Relaxed structures from a DFT study of these cases:
- (1-ethyl-1,4-cyclohexadiene)(ethylbenzene)ruthenium adsorbed on a full inhibitor layer of acetic acid (bound by AcOH → C2H3O2* + ½ H2; 7.6 per nm²) on bare Ru(0001)
- the reaction [C2H3O2]* + Ru(PhEt)(Et-chd) → [C2H3O2]Ru(PhEt)* + Et-chd (Ru(PhEt)(Et-chd) = (1-ethyl-1,4-cyclohexadiene)(ethylbenzene)ruthenium) at a full inhibitor layer of acetic acid (bound by AcOH → C2H3O2* + ½ H2; 7.6 per nm²) on bare Ru(0001)
- the reaction Ru(PhEt)(Et-chd) → Ru(PhEt)* + Et-chd* (Ru(PhEt)(Et-chd) = (1-ethyl-1,4-cyclohexadiene)(ethylbenzene)ruthenium) at a full inhibitor layer of acetic acid (bound by AcOH → C2H3O2* + ½ H2; 7.6 per nm²) on bare Ru(0001)
- (1-ethyl-1,4-cyclohexadiene)(ethylbenzene)ruthenium adsorbed on a full inhibitor layer of acetic acid (bound by AcOH → C2H3O2* + ½ H2; 7.6 per nm²), less one molecule per cell, on bare Ru(0001)
- the reaction [C2H3O2]* + Ru(PhEt)(Et-chd) → [C2H3O2]Ru(PhEt)* + Et-chd (Ru(PhEt)(Et-chd) = (1-ethyl-1,4-cyclohexadiene)(ethylbenzene)ruthenium) at a full inhibitor layer of acetic acid (bound by AcOH → C2H3O2* + ½ H2; 7.6 per nm²), less one molecule per cell, on bare Ru(0001)
- the reaction Ru(PhEt)(Et-chd) → Ru(PhEt)* + Et-chd* (Ru(PhEt)(Et-chd) = (1-ethyl-1,4-cyclohexadiene)(ethylbenzene)ruthenium) at a full inhibitor layer of acetic acid (bound by AcOH → C2H3O2* + ½ H2; 7.6 per nm²), less one molecule per cell, on bare Ru(0001)

They can include metastable forms and reference structures, such as a clean host or a free molecule. Learned potentials proposed many of the starting structures, and made any amorphous part.

A slab (C38H55O22Ru101), relaxed in r2SCAN+rVV10 with the first 50 atoms held:
216
Lattice="13.485 0 0 -6.7425 11.6784 0 0 0 30" pbc="T T F"
Ru 0 1.557 6
Ru 2.697 1.557 6
Ru 5.394 1.557 6
Ru 8.091 1.557 6
Ru 10.788 1.557 6
Ru -1.349 3.893 6
Ru 1.348 3.893 6
Ru 4.045 3.893 6
Ru 6.742 3.893 6
Ru 9.439 3.893 6
Ru -2.697 6.229 6
Ru 0 6.229 6
Ru 2.697 6.229 6
Ru 5.394 6.229 6
Ru 8.091 6.229 6
Ru -4.046 8.564 6
Ru -1.349 8.564 6
Ru 1.348 8.564 6
Ru 4.045 8.564 6
Ru 6.742 8.564 6
Ru -5.394 10.9 6
Ru -2.697 10.9 6
Ru 0 10.9 6
Ru 2.697 10.9 6
Ru 5.394 10.9 6
Ru 1.348 0.779 8.126
Ru 4.045 0.779 8.126
Ru 6.742 0.779 8.126
Ru 9.439 0.779 8.126
Ru 12.136 0.779 8.126
Ru 0 3.114 8.126
Ru 2.697 3.114 8.126
Ru 5.394 3.114 8.126
Ru 8.091 3.114 8.126
Ru 10.788 3.114 8.126
Ru -1.349 5.45 8.126
Ru 1.348 5.45 8.126
Ru 4.045 5.45 8.126
Ru 6.742 5.45 8.126
Ru 9.439 5.45 8.126
Ru -2.697 7.786 8.126
Ru 0 7.786 8.126
Ru 2.697 7.786 8.126
Ru 5.394 7.786 8.126
Ru 8.091 7.786 8.126
Ru -4.046 10.121 8.126
Ru -1.349 10.121 8.126
Ru 1.348 10.121 8.126
Ru 4.045 10.121 8.126
Ru 6.742 10.121 8.126
Ru 0.003 1.563 10.246
Ru 5.388 6.226 10.248
Ru -4.045 8.556 10.248
Ru 4.048 8.565 10.243
Ru 6.746 8.562 10.243
Ru -5.395 10.898 10.242
Ru 5.396 10.907 10.241
Ru 2.703 1.555 10.257
Ru 5.399 1.553 10.261
Ru 8.09 1.554 10.258
Ru 10.79 1.56 10.261
Ru -1.349 3.892 10.257
Ru 1.352 3.898 10.256
Ru 4.052 3.89 10.253
Ru 6.746 3.895 10.26
Ru 9.439 3.89 10.268
Ru -2.705 6.228 10.253
Ru -0.003 6.23 10.255
Ru 2.69 6.225 10.25
Ru 8.088 6.227 10.256
Ru -1.351 8.565 10.259
Ru 1.351 8.567 10.254
Ru -2.699 10.895 10.26
Ru -0.004 10.897 10.262
Ru 2.698 10.902 10.259
Ru 5.429 7.801 12.245
Ru 6.73 10.089 12.249
Ru 1.351 0.742 12.281
Ru 6.773 0.747 12.305
Ru 4.065 0.783 12.304
Ru 9.485 0.788 12.309
Ru 12.142 0.775 12.288
Ru 0.036 3.111 12.294
Ru 2.678 3.122 12.291
Ru 5.393 3.082 12.302
Ru 8.095 3.121 12.297
Ru 10.818 3.14 12.31
Ru -1.372 5.446 12.284
Ru 1.337 5.483 12.304
Ru 4.047 5.45 12.286
Ru 6.69 5.487 12.313
Ru 9.392 5.45 12.317
Ru -2.707 7.791 12.299
Ru 0.023 7.775 12.29
Ru 2.74 7.806 12.29
Ru 8.066 7.794 12.271
Ru -4.098 10.115 12.293
Ru -1.379 10.093 12.309
Ru 1.343 10.133 12.3
Ru 4.076 10.093 12.288
O 1.325 0.497 14.342
O 12.014 0.736 14.346
O 8.132 3.29 14.335
O -1.454 5.331 14.336
O 4.152 5.473 14.342
O 0.163 7.645 14.343
O 6.929 0.549 14.363
O 9.768 0.818 14.379
O 4.174 0.925 14.378
O 5.306 2.868 14.363
O 0.251 3.076 14.358
O 2.489 3.126 14.356
O 11.012 3.336 14.401
O 9.121 5.312 14.399
O 6.387 5.632 14.408
O 1.293 5.708 14.377
O -2.672 7.948 14.359
O 3.004 7.95 14.375
O 4.193 9.848 14.37
O -1.547 9.895 14.371
O -4.423 10.167 14.376
O 1.285 10.271 14.375
C 10.9 0.795 14.936
C 4.759 1.89 14.943
C 1.372 3.053 14.933
C -1.915 4.33 14.942
C 8.558 4.313 14.936
C 0.774 6.712 14.933
C -2.131 8.93 14.938
C 3.645 8.868 14.948
C -4.999 11.144 14.931
C 0.734 11.253 14.945
C 5.248 5.533 14.953
C 10.93 0.813 16.438
C 4.823 1.89 16.443
C 1.386 2.938 16.43
C 8.404 4.285 16.428
C -1.793 4.377 16.438
C 0.869 6.837 16.427
C 3.82 8.788 16.44
C -2.179 8.962 16.438
C -5.258 11.066 16.406
C 0.708 11.273 16.445
C 5.194 5.515 16.454
H -6.257 11.451 16.61
H 5.865 1.994 16.749
H 2.151 2.226 16.729
H 7.477 3.775 16.676
H -0.756 4.58 16.695
H 1.142 7.862 16.674
H 4.83 9.108 16.702
H 7.902 0.522 16.799
H 11.897 1.172 16.787
H 10.125 1.437 16.822
H 0.417 2.617 16.803
H 4.269 2.748 16.825
H 5.603 4.572 16.81
H -2.403 5.203 16.808
H 8.42 5.286 16.85
H 4.164 5.605 16.793
H 1.605 6.144 16.83
H 3.629 7.782 16.801
H -2.798 8.152 16.815
H -1.165 8.866 16.829
H -2.577 9.923 16.767
H -5.155 10.045 16.765
H -0.329 11.251 16.777
H 4.04 11.475 16.807
H 2.199 0.02 16.938
H 4.409 0.97 16.854
H 11.378 3.445 16.899
H 9.221 3.701 16.854
H 1.645 3.908 16.86
H 5.811 6.313 16.866
H -0.108 6.636 16.868
H 3.118 9.473 16.92
H 1.236 10.416 16.858
H 8.378 7.926 17.348
C 8.23 7.466 18.319
H -3.222 6.688 18.442
H 6.194 8.163 18.507
H 6.926 10.643 18.76
C 9.306 6.779 18.941
H -4.004 10.529 18.875
C 6.983 7.58 18.966
H 10.418 3.935 19.162
H 12.723 1.22 19.32
H 1.008 1.251 19.365
C 0.118 0.831 19.84
C 6.899 10.979 19.8
C -4.128 10.285 19.925
C 10.251 3.91 20.241
C 9.101 6.133 20.192
H -2.036 9.898 20.245
H 5.977 10.579 20.237
C 6.79 7.013 20.251
H 9.308 3.389 20.419
Ru 8.58 8.329 20.366
C -5.401 10.425 20.542
H -2.323 5.829 20.626
H 11.055 3.328 20.696
C 10.207 5.33 20.811
C 7.847 6.261 20.831
H 5.837 7.101 20.756
C -2.914 10.184 20.826
H 0.087 1.197 20.869
H -2.666 11.108 21.377
C -3.376 9.031 21.693
H 7.717 5.823 21.815
H 10.07 5.294 21.895
H -2.662 8.295 22.05
C -5.39 10.463 22.06
C -4.639 9.177 22.323
H 7.073 10.395 22.441
H -4.93 11.367 22.499
H -4.909 8.553 23.169

A slab (C38H55O22Ru101), relaxed in r2SCAN+rVV10 with the first 50 atoms held:
216
Lattice="13.485 0 0 -6.7425 11.6784 0 0 0 30" pbc="T T F"
Ru 0 1.557 6
Ru 2.697 1.557 6
Ru 5.394 1.557 6
Ru 8.091 1.557 6
Ru 10.788 1.557 6
Ru -1.349 3.893 6
Ru 1.348 3.893 6
Ru 4.045 3.893 6
Ru 6.742 3.893 6
Ru 9.439 3.893 6
Ru -2.697 6.229 6
Ru 0 6.229 6
Ru 2.697 6.229 6
Ru 5.394 6.229 6
Ru 8.091 6.229 6
Ru -4.046 8.564 6
Ru -1.349 8.564 6
Ru 1.348 8.564 6
Ru 4.045 8.564 6
Ru 6.742 8.564 6
Ru -5.394 10.9 6
Ru -2.697 10.9 6
Ru 0 10.9 6
Ru 2.697 10.9 6
Ru 5.394 10.9 6
Ru 1.348 0.779 8.126
Ru 4.045 0.779 8.126
Ru 6.742 0.779 8.126
Ru 9.439 0.779 8.126
Ru 12.136 0.779 8.126
Ru 0 3.114 8.126
Ru 2.697 3.114 8.126
Ru 5.394 3.114 8.126
Ru 8.091 3.114 8.126
Ru 10.788 3.114 8.126
Ru -1.349 5.45 8.126
Ru 1.348 5.45 8.126
Ru 4.045 5.45 8.126
Ru 6.742 5.45 8.126
Ru 9.439 5.45 8.126
Ru -2.697 7.786 8.126
Ru 0 7.786 8.126
Ru 2.697 7.786 8.126
Ru 5.394 7.786 8.126
Ru 8.091 7.786 8.126
Ru -4.046 10.121 8.126
Ru -1.349 10.121 8.126
Ru 1.348 10.121 8.126
Ru 4.045 10.121 8.126
Ru 6.742 10.121 8.126
Ru -4.05 8.557 10.244
Ru 4.049 8.568 10.245
Ru 6.742 8.559 10.24
Ru -5.398 10.9 10.25
Ru -2.696 10.901 10.245
Ru 0.009 1.559 10.259
Ru 2.702 1.557 10.256
Ru 5.398 1.553 10.26
Ru 8.089 1.555 10.257
Ru 10.79 1.563 10.262
Ru -1.349 3.891 10.26
Ru 1.349 3.899 10.259
Ru 4.05 3.892 10.253
Ru 6.747 3.895 10.258
Ru 9.44 3.892 10.269
Ru -2.705 6.228 10.255
Ru -0.004 6.231 10.256
Ru 2.688 6.225 10.251
Ru 5.386 6.224 10.251
Ru 8.091 6.225 10.255
Ru -1.35 8.564 10.256
Ru 1.35 8.567 10.254
Ru -0.002 10.898 10.261
Ru 2.7 10.903 10.259
Ru 5.4 10.904 10.252
Ru 5.415 7.79 12.245
Ru -4.056 10.109 12.244
Ru 1.359 0.728 12.299
Ru 6.77 0.75 12.304
Ru 4.057 0.782 12.304
Ru 9.478 0.793 12.304
Ru 12.131 0.782 12.293
Ru 0.035 3.11 12.302
Ru 2.675 3.123 12.29
Ru 5.392 3.085 12.299
Ru 8.094 3.124 12.297
Ru 10.818 3.141 12.313
Ru -1.374 5.445 12.284
Ru 1.333 5.487 12.308
Ru 4.044 5.451 12.287
Ru 6.691 5.486 12.306
Ru 9.393 5.453 12.319
Ru -2.719 7.798 12.299
Ru 0.015 7.78 12.289
Ru 2.734 7.806 12.287
Ru 8.083 7.791 12.264
Ru -1.382 10.1 12.299
Ru 1.341 10.134 12.299
Ru 4.065 10.098 12.288
Ru 6.768 10.1 12.287
O 2.494 3.133 14.349
O 8.122 3.302 14.337
O -1.464 5.342 14.337
O 4.153 5.479 14.346
O 0.127 7.653 14.342
O 1.343 0.415 14.381
O 6.918 0.556 14.361
O 9.737 0.835 14.372
O 11.981 0.763 14.359
O 4.17 0.94 14.371
O 5.304 2.882 14.358
O 0.257 3.062 14.376
O 11.007 3.346 14.409
O 9.114 5.322 14.403
O 1.272 5.723 14.385
O 6.385 5.687 14.399
O 2.983 7.947 14.369
O -2.764 8.013 14.377
O -1.597 9.935 14.365
O 4.13 9.87 14.362
O 7.022 10.112 14.359
O 1.26 10.271 14.376
C 10.863 0.823 14.94
C 4.748 1.907 14.937
C 1.384 3.06 14.939
C -1.922 4.341 14.947
C 8.542 4.327 14.938
C 0.737 6.721 14.936
C 3.601 8.883 14.94
C -2.178 8.976 14.946
C -5.959 11.114 14.945
C 0.711 11.254 14.944
C 5.249 5.578 14.952
C 10.869 0.866 16.441
C 4.796 1.918 16.438
C 1.43 2.967 16.437
C 8.37 4.308 16.429
C -1.792 4.396 16.443
C 0.809 6.849 16.431
C 3.769 8.812 16.433
C -2.193 9.02 16.445
C -6.004 11.083 16.442
C 0.677 11.273 16.445
C 5.202 5.596 16.454
H 2.142 2.195 16.721
H 7.49 3.719 16.676
H -0.752 4.591 16.693
H 1.146 7.856 16.675
H 4.799 9.069 16.684
H 7.931 0.49 16.802
H 11.838 1.203 16.807
H 10.074 1.523 16.792
H 5.838 1.974 16.753
H 0.45 2.738 16.848
H 4.283 2.807 16.805
H 1.789 3.916 16.841
H 5.658 4.684 16.834
H -2.388 5.236 16.806
H 8.289 5.315 16.829
H 4.17 5.65 16.794
H 5.781 6.437 16.841
H 3.525 7.823 16.808
H -1.164 9.038 16.806
H -2.676 9.942 16.776
H -5.32 10.315 16.81
H 6.474 10.81 16.756
H -0.361 11.324 16.772
H 3.935 11.542 16.826
H 1.016 0.363 16.869
H 4.33 1.024 16.852
H 11.368 3.474 16.915
H 9.233 3.815 16.877
H 1.486 6.113 16.859
H -0.19 6.725 16.85
H -2.715 8.167 16.863
H 3.113 9.545 16.905
H 1.145 10.383 16.859
H 8.411 8.054 17.042
C 8.263 7.791 18.085
H -3.422 6.595 18.222
H 6.49 9.016 18.324
H -4.019 11.123 18.395
C 9.192 6.973 18.745
C 7.167 8.323 18.807
H -1.741 10.273 18.937
H -6.418 11.379 19.18
H 9.867 4.116 19.342
C -3.785 10.777 19.398
H 1.537 1.856 19.574
C -2.345 10.551 19.802
Ru -4.514 8.833 19.991
H -0.138 1.972 20.132
C 9.003 6.626 20.118
C 6.921 7.925 20.153
C -6.055 11.631 20.181
C 0.819 1.474 20.304
H -1.859 11.418 20.282
C 9.767 4.257 20.421
C -4.745 10.936 20.433
H -2.479 6.023 20.506
H 8.764 3.933 20.704
H 6.053 8.296 20.682
C -2.551 9.359 20.712
C 9.995 5.723 20.795
C 7.824 7.053 20.784
H -1.813 8.565 20.75
H 10.49 3.607 20.916
H 6.678 11.27 20.891
H 1.173 1.759 21.297
H 7.671 6.769 21.819
C -3.497 9.518 21.754
C -4.2 10.854 21.848
H 9.924 5.85 21.878
H 3.19 0.019 22.146
H -3.497 8.844 22.605
H -5.024 10.804 22.563

A slab (C22H33O22Ru100), relaxed in r2SCAN+rVV10 with the first 50 atoms held:
177
Lattice="13.485 0 0 -6.7425 11.6784 0 0 0 25" pbc="T T F"
Ru 0 1.557 6
Ru 2.697 1.557 6
Ru 5.394 1.557 6
Ru 8.091 1.557 6
Ru 10.788 1.557 6
Ru -1.349 3.893 6
Ru 1.348 3.893 6
Ru 4.045 3.893 6
Ru 6.742 3.893 6
Ru 9.439 3.893 6
Ru -2.697 6.229 6
Ru 0 6.229 6
Ru 2.697 6.229 6
Ru 5.394 6.229 6
Ru 8.091 6.229 6
Ru -4.046 8.564 6
Ru -1.349 8.564 6
Ru 1.348 8.564 6
Ru 4.045 8.564 6
Ru 6.742 8.564 6
Ru -5.394 10.9 6
Ru -2.697 10.9 6
Ru 0 10.9 6
Ru 2.697 10.9 6
Ru 5.394 10.9 6
Ru 1.348 0.779 8.126
Ru 4.045 0.779 8.126
Ru 6.742 0.779 8.126
Ru 9.439 0.779 8.126
Ru 12.136 0.779 8.126
Ru 0 3.114 8.126
Ru 2.697 3.114 8.126
Ru 5.394 3.114 8.126
Ru 8.091 3.114 8.126
Ru 10.788 3.114 8.126
Ru -1.349 5.45 8.126
Ru 1.348 5.45 8.126
Ru 4.045 5.45 8.126
Ru 6.742 5.45 8.126
Ru 9.439 5.45 8.126
Ru -2.697 7.786 8.126
Ru 0 7.786 8.126
Ru 2.697 7.786 8.126
Ru 5.394 7.786 8.126
Ru 8.091 7.786 8.126
Ru -4.046 10.121 8.126
Ru -1.349 10.121 8.126
Ru 1.348 10.121 8.126
Ru 4.045 10.121 8.126
Ru 6.742 10.121 8.126
Ru 0.002 1.566 10.248
Ru 9.437 3.882 10.242
Ru -2.691 6.23 10.243
Ru 8.084 6.234 10.242
Ru 6.735 8.558 10.249
Ru -5.396 10.902 10.249
Ru 5.393 10.905 10.244
Ru 8.092 1.55 10.255
Ru 2.698 1.559 10.263
Ru 5.395 1.555 10.26
Ru 10.788 1.56 10.257
Ru -1.347 3.892 10.254
Ru 1.35 3.9 10.26
Ru 4.049 3.891 10.264
Ru 6.743 3.887 10.254
Ru 0.003 6.232 10.257
Ru 2.7 6.228 10.267
Ru 5.397 6.229 10.263
Ru -4.043 8.561 10.251
Ru -1.351 8.565 10.258
Ru 1.353 8.565 10.256
Ru 4.058 8.557 10.261
Ru -2.702 10.898 10.261
Ru -0.007 10.898 10.259
Ru 2.698 10.898 10.259
Ru 9.433 5.477 12.238
Ru 1.341 0.747 12.29
Ru 4.055 0.788 12.31
Ru 6.763 0.751 12.3
Ru 9.481 0.784 12.308
Ru 12.131 0.785 12.287
Ru 0.02 3.12 12.296
Ru 2.664 3.129 12.306
Ru 5.383 3.079 12.299
Ru 8.092 3.105 12.293
Ru 10.788 3.156 12.294
Ru -1.368 5.448 12.286
Ru 4.062 5.447 12.308
Ru 6.804 5.427 12.285
Ru 1.34 5.489 12.306
Ru -2.709 7.787 12.293
Ru 0.015 7.778 12.295
Ru 2.726 7.825 12.303
Ru 5.439 7.751 12.326
Ru 8.098 7.786 12.267
Ru -4.1 10.124 12.285
Ru -1.389 10.095 12.309
Ru 1.323 10.14 12.295
Ru 4.063 10.102 12.288
Ru 6.727 10.114 12.25
H 4.95 5.06 14.095
O 11.977 0.806 14.338
O 7.287 5.315 14.326
O 4.052 9.968 14.343
O -4.516 10.134 14.348
O 1.294 0.491 14.359
O 6.872 0.567 14.359
O 9.731 0.845 14.371
O 4.135 0.94 14.392
O 5.283 2.87 14.355
O 0.192 3.105 14.358
O 2.434 3.158 14.38
O 8.059 3.216 14.37
O 10.807 3.43 14.37
O -1.562 5.369 14.357
O 1.263 5.725 14.382
O 0.098 7.639 14.355
O 5.706 7.662 14.353
O -2.734 7.943 14.352
O 2.846 8.087 14.384
O -1.615 9.891 14.375
O 1.204 10.283 14.36
H 3.464 6.083 14.511
C 10.863 0.861 14.929
C 4.714 1.911 14.95
C 1.306 3.085 14.945
C 7.667 4.265 14.936
C -2.154 4.423 14.943
C 4.421 5.683 14.854
C 0.707 6.711 14.946
C -2.221 8.937 14.939
C -5.079 11.109 14.93
C 0.632 11.246 14.938
C 3.457 9.037 14.951
C 5.343 6.804 15.273
H 4.213 4.984 15.662
C 10.919 0.956 16.425
C 4.761 1.962 16.449
C 1.286 2.989 16.442
C 7.648 4.324 16.433
C -2.249 4.507 16.439
C 0.761 6.77 16.444
O 5.68 6.919 16.443
C -2.332 8.98 16.434
C 3.515 9.078 16.447
C -5.363 10.982 16.397
C 0.524 11.203 16.433
H -6.378 11.334 16.588
H 11.678 1.686 16.701
H -2.47 5.534 16.731
H -5.251 9.952 16.724
H -0.521 11.327 16.709
H 9.954 1.245 16.834
H 5.805 1.942 16.761
H 2.147 2.428 16.795
H 0.368 2.509 16.772
H 4.336 2.905 16.793
H 10.475 3.83 16.818
H 6.63 4.532 16.764
H 8.248 5.171 16.77
H -0.124 6.274 16.847
H 1.653 6.265 16.812
H 0.756 7.807 16.771
H -3.128 8.32 16.772
H 4.56 9.128 16.751
H -2.52 10.001 16.762
H 3.002 9.975 16.792
H 0.894 10.258 16.821
H 4.476 11.669 16.833
H 7.833 0.352 16.863
H 4.225 1.124 16.891
H 8.018 3.393 16.857
H 1.342 3.995 16.861
H -1.283 4.231 16.866
H 3.065 8.196 16.889
H -1.383 8.653 16.866
H -4.676 11.623 16.955

A slab (C30H43O22Ru101), relaxed in r2SCAN+rVV10 with the first 50 atoms held:
196
Lattice="13.485 0 0 -6.7425 11.6784 0 0 0 30" pbc="T T F"
Ru 0 1.557 6
Ru 2.697 1.557 6
Ru 5.394 1.557 6
Ru 8.091 1.557 6
Ru 10.788 1.557 6
Ru -1.349 3.893 6
Ru 1.348 3.893 6
Ru 4.045 3.893 6
Ru 6.742 3.893 6
Ru 9.439 3.893 6
Ru -2.697 6.229 6
Ru 0 6.229 6
Ru 2.697 6.229 6
Ru 5.394 6.229 6
Ru 8.091 6.229 6
Ru -4.046 8.564 6
Ru -1.349 8.564 6
Ru 1.348 8.564 6
Ru 4.045 8.564 6
Ru 6.742 8.564 6
Ru -5.394 10.9 6
Ru -2.697 10.9 6
Ru 0 10.9 6
Ru 2.697 10.9 6
Ru 5.394 10.9 6
Ru 1.348 0.779 8.126
Ru 4.045 0.779 8.126
Ru 6.742 0.779 8.126
Ru 9.439 0.779 8.126
Ru 12.136 0.779 8.126
Ru 0 3.114 8.126
Ru 2.697 3.114 8.126
Ru 5.394 3.114 8.126
Ru 8.091 3.114 8.126
Ru 10.788 3.114 8.126
Ru -1.349 5.45 8.126
Ru 1.348 5.45 8.126
Ru 4.045 5.45 8.126
Ru 6.742 5.45 8.126
Ru 9.439 5.45 8.126
Ru -2.697 7.786 8.126
Ru 0 7.786 8.126
Ru 2.697 7.786 8.126
Ru 5.394 7.786 8.126
Ru 8.091 7.786 8.126
Ru -4.046 10.121 8.126
Ru -1.349 10.121 8.126
Ru 1.348 10.121 8.126
Ru 4.045 10.121 8.126
Ru 6.742 10.121 8.126
Ru 0.001 1.567 10.249
Ru 9.436 3.884 10.241
Ru -2.693 6.23 10.241
Ru 8.08 6.233 10.246
Ru -5.397 10.901 10.248
Ru 5.394 10.904 10.243
Ru 2.699 1.56 10.262
Ru 5.394 1.558 10.261
Ru 8.092 1.55 10.255
Ru 10.788 1.559 10.257
Ru -1.347 3.892 10.255
Ru 1.349 3.9 10.261
Ru 4.049 3.893 10.262
Ru 6.742 3.89 10.26
Ru 0.003 6.232 10.258
Ru 2.7 6.23 10.261
Ru 5.397 6.225 10.268
Ru -4.044 8.56 10.251
Ru -1.35 8.566 10.258
Ru 1.355 8.563 10.258
Ru 4.059 8.556 10.265
Ru 6.737 8.556 10.251
Ru -2.702 10.896 10.261
Ru -0.008 10.898 10.259
Ru 2.699 10.897 10.259
Ru 9.433 5.477 12.237
Ru 6.729 10.111 12.249
Ru 1.341 0.748 12.288
Ru 4.055 0.788 12.306
Ru 6.762 0.751 12.299
Ru 9.48 0.784 12.308
Ru 12.132 0.783 12.288
Ru 0.021 3.121 12.296
Ru 2.667 3.134 12.306
Ru 5.378 3.093 12.305
Ru 8.093 3.108 12.289
Ru 10.788 3.157 12.295
Ru -1.371 5.449 12.286
Ru 4.049 5.445 12.29
Ru 6.785 5.418 12.312
Ru 1.349 5.49 12.309
Ru 5.44 7.748 12.335
Ru -2.712 7.786 12.293
Ru 0.015 7.779 12.294
Ru 2.732 7.815 12.309
Ru 8.1 7.78 12.268
Ru -4.103 10.122 12.288
Ru -1.389 10.095 12.31
Ru 1.325 10.139 12.294
Ru 4.065 10.1 12.286
O 11.978 0.808 14.345
O 4.06 9.966 14.348
O 1.302 0.508 14.358
O 6.873 0.565 14.365
O 9.731 0.843 14.377
O 4.137 0.939 14.387
O 5.269 2.883 14.371
O 0.199 3.112 14.362
O 2.443 3.171 14.39
O 8.075 3.211 14.357
O 10.814 3.431 14.379
H 4.723 5.086 14.356
O 7.142 5.249 14.389
O -1.552 5.371 14.36
O 1.283 5.74 14.397
O 0.096 7.643 14.354
O 5.722 7.644 14.446
O -2.734 7.942 14.359
O 2.866 8.074 14.402
O -1.615 9.892 14.381
O -4.518 10.145 14.363
O 1.208 10.281 14.365
C 10.863 0.863 14.932
C 4.717 1.903 14.95
C 1.312 3.104 14.949
C -2.141 4.423 14.946
C 0.709 6.722 14.949
C -2.223 8.939 14.942
C -5.072 11.129 14.934
C 0.63 11.241 14.94
C 7.639 4.225 14.953
C 3.453 9.045 14.956
H 3.395 6.063 15.084
C 4.424 5.73 15.21
C 5.399 6.87 15.37
H 4.517 4.917 16.011
C 10.917 0.96 16.43
C 4.788 1.922 16.448
C 1.276 3.041 16.449
C 7.722 4.253 16.449
C -2.225 4.509 16.446
C 0.748 6.793 16.449
C -2.342 8.987 16.439
C -5.354 11.023 16.406
C 0.508 11.189 16.437
C 3.488 9.118 16.455
O 5.807 7.057 16.572
H -6.367 11.382 16.592
H 11.671 1.696 16.706
H 5.838 1.883 16.738
H -2.443 5.537 16.738
H -5.244 9.997 16.747
H -0.537 11.324 16.705
H 9.949 1.242 16.838
H 0.476 2.374 16.766
H 2.23 2.708 16.849
H 4.388 2.868 16.814
H 8.188 3.341 16.819
H 10.502 3.833 16.831
H 1.07 4.046 16.823
H 8.285 5.132 16.767
H -0.141 6.3 16.848
H 1.64 6.295 16.831
H 0.739 7.835 16.766
H -3.128 8.313 16.775
H 4.522 9.252 16.775
H -2.557 10.007 16.757
H 2.911 9.985 16.774
H 0.857 10.233 16.819
H 4.479 11.674 16.839
H 7.829 0.325 16.878
H 4.248 1.082 16.883
H -1.256 4.23 16.865
H 6.715 4.364 16.869
H 3.089 8.214 16.909
H -1.391 8.684 16.88
H -4.664 11.671 16.952
Ru 4.629 5.832 17.711
H 2.002 4.816 18.764
H 6.327 2.829 19.022
H 3.865 3.206 18.958
C 2.982 5.18 19.046
C 4.053 4.255 19.156
H 2.358 7.261 19.215
C 3.18 6.559 19.29
H 7.429 4.147 19.384
C 5.371 4.673 19.477
C 4.498 7.005 19.527
C 5.58 6.073 19.612
H 4.709 8.066 19.595
C 6.481 3.689 19.68
H 6.589 6.447 19.747
C 6.562 3.221 21.135
H 7.377 2.509 21.272
H 5.632 2.737 21.439
H 6.731 4.066 21.805
